Relaxed point defects in KNaZn2P2 (P-3m1)

Each is one defect in a periodic cell, named by the atoms that it adds and removes. Nearby atoms may have rearranged, and its site needn't be the most stable one. Unless it was free, the lattice is the bulk crystal's, which may come from another functional.

Na in place of one Zn atom (K9Na10P18Zn17, charge -1), relaxed in r2SCAN+rVV10:
54
Lattice="6.0392 -3.4867 -9.2097 0 6.9735 -9.2097 6.0392 3.4867 9.2097" pbc="T T T"
Na 6.055 3.242 -13.804
Zn 6.034 -1.159 -11.754
P 6.036 1.165 -11.694
Zn 3.989 2.338 -11.738
Zn 8.092 2.329 -11.732
P 3.937 4.615 -11.689
P 8.131 4.602 -11.676
Zn 1.987 5.778 -11.734
Zn 10.077 5.777 -11.733
K 6.038 3.601 -9.321
K 4.105 6.925 -9.306
K 7.971 6.922 -9.309
K 6.038 -3.471 -9.194
K 4.042 -0.004 -9.2
K 8.039 -0.005 -9.197
P 4.03 2.333 -6.712
P 8.06 2.33 -6.705
P 2.022 5.808 -6.713
P 6.05 5.816 -6.671
P 10.072 5.81 -6.703
P 6.049 -1.159 -6.565
Zn 6.041 1.172 -6.583
Zn 4.039 4.655 -6.639
Zn 8.054 4.653 -6.639
Na 3.811 0.103 -4.585
Na 8.253 0.131 -4.59
Na 2.028 3.493 -4.569
Na 10.051 3.498 -4.565
Na 6.04 3.468 -4.528
Na 4.017 6.981 -4.528
Na 8.055 6.981 -4.531
Na 6.044 -1.171 -3.465
P 2.002 1.161 -2.487
P 6.031 1.24 -2.458
P 10.061 1.159 -2.485
Zn 4.047 2.344 -2.522
Zn 8.022 2.348 -2.518
P 4.023 4.639 -2.493
P 8.052 4.645 -2.488
Zn 6.039 5.804 -2.54
P 6.033 8.13 -2.492
K 6.04 3.489 -0.013
K 4.031 6.971 -0.012
K 8.053 6.973 -0.015
P 4.037 2.332 2.496
P 8.056 2.327 2.489
Zn 4.04 4.659 2.535
Zn 8.052 4.654 2.531
P 6.05 5.813 2.495
Zn 6.044 8.126 2.534
Zn 2.026 1.16 2.629
Zn 6.044 1.162 2.566
Zn 10.065 1.16 2.631
Na 6.037 3.477 4.639
